Relaxed structures: F-43m GaP(110) on R-3c AlF3(10-14)

3 cells of GaP(110) on 2 of AlF3(10-14), with [1-1-2] along [20-2-1]; the film is strained by +4.0% and +1.9% in the plane and −1.3% along its normal. The learned potential PET-MAD placed the film on the substrate, for up to three pairs of terminations. DFT then relaxed up to 6 Å on each side of the interface, with the rest of the substrate held and the rest of the film rigid, and the same atoms of each slab alone.

The strained slab of F-43m GaP(110) alone (30 Ga and 30 P atoms), relaxed in r2SCAN+rVV10:
60
Lattice="0 6.9255 0 -9.5902 0 0 0 0 30.72" pbc="T T F"
P -4.109 0.446 6.677
P -0.913 2.754 6.678
P -7.307 5.063 6.678
Ga -1.856 0.684 7.262
Ga -8.25 2.993 7.261
Ga -5.054 5.302 7.262
P -7.221 1.493 8.731
Ga -4.834 1.529 8.668
P -4.024 3.801 8.731
Ga -1.638 3.837 8.669
Ga -8.031 6.145 8.67
P -0.828 6.11 8.731
P -4.036 0.362 10.612
Ga -1.637 0.385 10.643
Ga -8.031 2.693 10.643
P -0.84 2.672 10.613
P -7.234 4.98 10.613
Ga -4.834 5.001 10.643
P -7.218 1.502 12.516
Ga -4.827 1.526 12.516
P -4.021 3.811 12.516
Ga -1.631 3.835 12.516
Ga -8.024 6.143 12.516
P -0.824 6.119 12.516
P -4.021 0.348 14.412
Ga -1.631 0.372 14.412
Ga -8.024 2.68 14.412
P -0.824 2.656 14.412
P -7.218 4.965 14.412
Ga -4.827 4.989 14.412
P -7.218 1.502 16.308
Ga -4.827 1.526 16.308
P -4.021 3.811 16.308
Ga -1.631 3.835 16.308
Ga -8.024 6.143 16.308
P -0.824 6.119 16.308
P -4.021 0.348 18.205
Ga -1.631 0.372 18.204
Ga -8.024 2.68 18.204
P -0.824 2.656 18.205
P -7.218 4.965 18.205
Ga -4.827 4.989 18.204
P -7.232 1.519 20.108
Ga -4.833 1.537 20.079
P -4.035 3.827 20.108
Ga -1.636 3.845 20.079
P -0.839 6.136 20.108
Ga -8.03 6.154 20.079
P -4.021 0.34 21.991
P -0.825 2.648 21.991
P -7.218 4.957 21.991
Ga -1.635 0.373 22.053
Ga -8.028 2.682 22.053
Ga -4.832 4.99 22.053
Ga -5.046 1.839 23.463
Ga -1.849 4.147 23.463
Ga -8.242 6.456 23.463
P -7.3 1.601 24.043
P -4.103 3.91 24.043
P -0.907 6.218 24.043

The interface (32 Al, 96 F, 30 Ga and 30 P atoms), relaxed in r2SCAN+rVV10:
188
Lattice="0 6.9255 0 -9.5902 0 0 0 0 53.76" pbc="T T F"
F -7.52 1.108 7.426
F -2.725 1.108 7.426
F -6.388 4.782 7.663
F -1.593 4.782 7.663
Al -7.21 1 9.037
Al -2.415 1 9.037
Al -7.179 4.502 9.093
Al -2.384 4.502 9.093
F -6.757 2.754 9.156
F -1.961 2.754 9.156
F -7.77 6.205 9.177
F -2.975 6.205 9.177
F -5.715 0.606 9.932
F -0.92 0.606 9.932
F -8.711 4.073 9.931
F -3.915 4.073 9.931
F -8.21 1.327 10.484
F -3.415 1.327 10.484
F -6.23 4.785 10.563
F -1.435 4.785 10.563
Al -4.813 0.862 11.496
Al -0.018 0.862 11.496
F -5.307 2.594 11.515
F -0.512 2.594 11.515
Al -9.578 4.321 11.507
Al -4.783 4.321 11.507
F -9.1 6.06 11.528
F -4.305 6.06 11.528
F -6.276 0.455 12.464
F -1.481 0.455 12.464
F -8.109 3.909 12.465
F -3.314 3.909 12.465
F -8.633 1.135 12.994
F -3.838 1.135 12.994
F -5.738 4.587 13.02
F -0.943 4.587 13.02
Al -7.193 0.713 14
Al -2.398 0.713 14
F -6.708 2.445 14
F -1.913 2.445 14
Al -7.193 4.176 14
Al -2.398 4.176 14
F -7.677 5.907 14
F -2.882 5.907 14
F -5.752 0.306 14.995
F -0.957 0.306 14.995
F -8.634 3.769 14.995
F -3.839 3.769 14.995
F -8.149 0.977 15.499
F -3.354 0.977 15.499
F -6.236 4.44 15.499
F -1.441 4.44 15.499
Al -4.795 0.571 16.494
Al 0 0.571 16.494
F -5.28 2.302 16.494
F -0.484 2.302 16.494
Al -4.795 4.033 16.494
Al 0 4.033 16.494
F -9.106 5.765 16.494
F -4.311 5.765 16.494
F -6.236 0.164 17.489
F -1.441 0.164 17.489
F -8.149 3.627 17.489
F -3.354 3.627 17.489
F -8.634 0.835 17.993
F -3.839 0.835 17.993
F -5.752 4.298 17.993
F -0.957 4.298 17.993
Al -7.193 0.428 18.988
Al -2.398 0.428 18.988
F -6.708 2.159 18.988
F -1.913 2.159 18.988
Al -7.193 3.891 18.988
Al -2.398 3.891 18.988
F -7.677 5.622 18.988
F -2.882 5.622 18.988
F -5.752 0.021 19.984
F -0.957 0.021 19.984
F -8.634 3.484 19.984
F -3.839 3.484 19.984
F -8.149 0.692 20.488
F -3.354 0.692 20.488
F -6.236 4.155 20.488
F -1.441 4.155 20.488
Al -4.795 0.285 21.483
Al 0 0.285 21.483
F -5.28 2.017 21.483
F -0.484 2.017 21.483
Al -4.795 3.748 21.483
Al 0 3.748 21.483
F -9.106 5.479 21.483
F -4.311 5.479 21.483
F -8.123 3.343 22.418
F -6.251 6.791 22.43
F -3.344 3.341 22.485
F -1.446 6.797 22.503
F -8.641 0.543 22.997
F -3.867 0.55 23.007
F -5.746 4.017 22.988
F -0.938 4.014 22.989
Al -7.153 0.144 23.948
F -6.689 1.875 23.913
Al -7.227 3.603 23.947
Al -2.445 0.133 24.003
F -1.888 1.851 23.981
Al -2.354 3.59 23.993
F -2.893 5.31 23.983
F -7.669 5.354 23.973
F -8.715 3.279 24.845
F -5.711 6.618 24.896
F -3.789 3.013 24.951
F -1.02 6.706 25.034
F -8.053 0.507 25.486
F -6.254 3.754 25.458
F -1.47 3.907 25.543
F -3.369 0.298 25.571
Al -4.826 3.268 26.326
F -4.333 4.994 26.312
Al -9.518 0.152 26.356
F -0.455 1.845 26.378
F -9.143 5.361 26.37
F -5.31 1.562 26.477
Al -9.497 3.601 26.508
Al -4.87 6.708 26.516
F -8.005 3.308 27.234
F -6.349 6.149 27.312
F -3.952 3.092 27.794
F -0.198 0.139 28.04
P -0.796 3.739 28.919
P -3.897 6.31 28.962
P -7.062 1.615 29.114
Ga -3.086 4.084 29.336
Ga -6.208 6.43 29.441
Ga -9.355 1.642 29.491
Ga -3.145 0.479 30.94
Ga -9.556 4.969 30.853
Ga -6.36 2.693 31.025
P -3.972 2.737 31.035
P -7.174 4.95 30.967
P -0.783 0.308 31.077
P -0.742 3.842 32.838
P -3.969 6.182 32.844
P -7.158 1.53 32.924
Ga -9.544 1.552 32.925
Ga -3.138 3.896 32.917
Ga -6.375 6.168 32.881
Ga -3.155 0.4 34.786
P -0.765 0.376 34.786
Ga -6.352 2.708 34.786
P -3.962 2.684 34.786
Ga -9.549 5.017 34.786
P -7.159 4.993 34.786
P -7.159 1.53 36.682
Ga -9.549 1.554 36.682
P -0.765 3.838 36.682
Ga -3.155 3.862 36.682
P -3.962 6.147 36.682
Ga -6.352 6.171 36.682
Ga -3.155 0.4 38.578
P -0.765 0.376 38.579
Ga -6.352 2.708 38.578
P -3.962 2.684 38.579
Ga -9.549 5.017 38.578
P -7.159 4.993 38.579
P -7.159 1.53 40.475
Ga -9.549 1.554 40.475
P -0.765 3.838 40.475
Ga -3.155 3.862 40.475
P -3.962 6.147 40.475
Ga -6.352 6.171 40.475
Ga -3.15 0.411 42.35
Ga -6.346 2.719 42.35
Ga -9.543 5.028 42.35
P -0.75 0.392 42.379
P -3.947 2.701 42.379
P -7.144 5.009 42.379
P -7.158 1.522 44.262
Ga -9.544 1.556 44.323
P -0.765 3.83 44.262
Ga -3.151 3.864 44.323
P -3.961 6.139 44.262
Ga -6.348 6.173 44.323
Ga -2.937 0.712 45.733
Ga -6.134 3.021 45.733
Ga -9.33 5.329 45.733
P -0.682 0.475 46.313
P -3.879 2.784 46.313
P -7.076 5.092 46.313

The interface (32 Al, 96 F, 30 Ga and 30 P atoms), relaxed in r2SCAN+rVV10:
188
Lattice="0 6.9255 0 -9.5902 0 0 0 0 53.76" pbc="T T F"
F -6.757 4.646 7.421
F -1.962 4.646 7.421
F -7.797 1.227 7.485
F -3.002 1.227 7.485
Al -7.208 1.037 9.006
Al -2.413 1.037 9.006
Al -7.195 4.486 8.992
Al -2.4 4.486 8.992
F -6.684 2.761 9.125
F -1.889 2.761 9.125
F -7.676 6.227 9.128
F -2.881 6.227 9.128
F -5.688 0.613 9.857
F -0.893 0.613 9.857
F -8.696 4.066 9.856
F -3.901 4.066 9.856
F -6.202 4.793 10.44
F -1.407 4.793 10.44
F -8.18 1.341 10.465
F -3.385 1.341 10.465
Al -4.807 0.867 11.426
Al -0.012 0.867 11.426
Al -9.583 4.33 11.419
Al -4.788 4.33 11.419
F -9.085 6.068 11.443
F -4.29 6.068 11.443
F -5.296 2.601 11.457
F -0.501 2.601 11.457
F -6.263 0.432 12.389
F -1.468 0.432 12.389
F -8.129 3.917 12.398
F -3.334 3.917 12.398
F -8.654 1.127 12.939
F -3.858 1.127 12.939
F -5.746 4.591 12.928
F -0.951 4.591 12.928
Al -7.193 0.713 13.917
Al -2.398 0.713 13.917
F -6.708 2.445 13.917
F -1.913 2.445 13.917
Al -7.193 4.176 13.917
Al -2.398 4.176 13.917
F -7.677 5.907 13.917
F -2.882 5.907 13.917
F -5.752 0.306 14.913
F -0.957 0.306 14.913
F -8.634 3.769 14.913
F -3.839 3.769 14.913
F -8.149 0.977 15.417
F -3.354 0.977 15.417
F -6.236 4.44 15.417
F -1.441 4.44 15.417
Al -4.795 0.571 16.412
Al 0 0.571 16.412
F -5.28 2.302 16.412
F -0.484 2.302 16.412
Al -4.795 4.033 16.412
Al 0 4.033 16.412
F -9.106 5.765 16.412
F -4.311 5.765 16.412
F -6.236 0.164 17.407
F -1.441 0.164 17.407
F -8.149 3.627 17.407
F -3.354 3.627 17.407
F -8.634 0.835 17.911
F -3.839 0.835 17.911
F -5.752 4.298 17.911
F -0.957 4.298 17.911
Al -7.193 0.428 18.906
Al -2.398 0.428 18.906
F -6.708 2.159 18.906
F -1.913 2.159 18.906
Al -7.193 3.891 18.906
Al -2.398 3.891 18.906
F -7.677 5.622 18.906
F -2.882 5.622 18.906
F -5.752 0.021 19.901
F -0.957 0.021 19.901
F -8.634 3.484 19.901
F -3.839 3.484 19.901
F -8.149 0.692 20.405
F -3.354 0.692 20.405
F -6.236 4.155 20.405
F -1.441 4.155 20.405
Al -4.795 0.285 21.401
Al 0 0.285 21.401
F -5.28 2.017 21.401
F -0.484 2.017 21.401
Al -4.795 3.748 21.401
Al 0 3.748 21.401
F -9.106 5.479 21.401
F -4.311 5.479 21.401
F -3.383 3.34 22.415
F -1.399 6.789 22.427
F -8.216 3.365 22.513
F -6.158 6.81 22.52
F -3.795 0.607 22.821
F -0.989 4.062 22.824
F -8.588 0.53 22.91
F -5.795 4.015 22.924
F -1.872 1.909 23.831
F -2.907 5.362 23.844
Al -2.417 0.182 23.857
F -6.702 1.906 23.935
Al -2.367 3.638 23.859
Al -7.152 0.178 23.995
Al -7.243 3.631 24.004
F -7.646 5.385 24.019
F -3.7 3.103 24.978
F -1.095 6.833 25.05
F -3.501 0.441 25.2
F -8.555 3.363 25.211
F -1.341 4.025 25.213
F -5.883 6.701 25.241
F -8.182 0.644 25.419
F -6.202 3.754 25.479
F -4.295 5.069 26.263
Al 0 0.305 26.371
Al -4.753 3.38 26.351
F -9.182 5.506 26.376
F -0.558 1.998 26.469
F -4.966 1.649 26.623
Al -0.237 3.838 26.624
Al -4.543 6.82 26.556
F -2.978 6.664 27.419
F -1.566 4.289 27.593
F -9.22 0.396 28.039
F -5.185 3.539 27.994
P -8.619 3.832 28.921
P -5.543 6.46 28.97
P -2.386 1.913 29.126
Ga -6.347 4.269 29.416
Ga -0.1 1.798 29.526
Ga -3.218 6.695 29.456
Ga -9.475 5.125 30.846
Ga -6.304 0.677 30.938
Ga -3.079 2.956 31.048
P -2.265 5.203 30.988
P -8.665 0.472 31.104
P -5.467 2.922 31.098
Ga -9.485 1.747 32.946
P -2.282 1.754 32.93
P -8.693 4.036 32.855
P -5.468 6.381 32.855
Ga -3.057 6.389 32.907
Ga -6.305 4.099 32.951
P -8.67 0.58 34.804
Ga -6.28 0.604 34.804
P -5.473 2.888 34.804
Ga -3.083 2.912 34.804
Ga -9.476 5.221 34.804
P -2.276 5.197 34.804
P -2.276 1.734 36.7
Ga -9.476 1.758 36.7
P -8.67 4.043 36.7
Ga -6.28 4.067 36.7
P -5.473 6.351 36.7
Ga -3.083 6.375 36.7
P -8.67 0.58 38.596
Ga -6.28 0.604 38.596
P -5.473 2.888 38.596
Ga -3.083 2.912 38.596
Ga -9.476 5.221 38.596
P -2.276 5.197 38.596
P -2.276 1.734 40.493
Ga -9.476 1.758 40.492
P -8.67 4.043 40.493
Ga -6.28 4.067 40.492
P -5.473 6.351 40.493
Ga -3.083 6.375 40.492
P -8.684 0.597 42.396
Ga -6.285 0.615 42.367
P -5.488 2.905 42.396
Ga -3.089 2.923 42.367
Ga -9.482 5.232 42.367
P -2.291 5.213 42.396
P -2.277 1.726 44.279
Ga -9.481 1.76 44.341
P -8.67 4.035 44.279
Ga -6.284 4.068 44.341
P -5.474 6.343 44.279
Ga -3.087 6.377 44.341
Ga -6.498 0.916 45.751
Ga -3.301 3.225 45.751
Ga -0.105 5.534 45.751
P -8.752 0.679 46.331
P -5.556 2.988 46.331
P -2.359 5.296 46.331
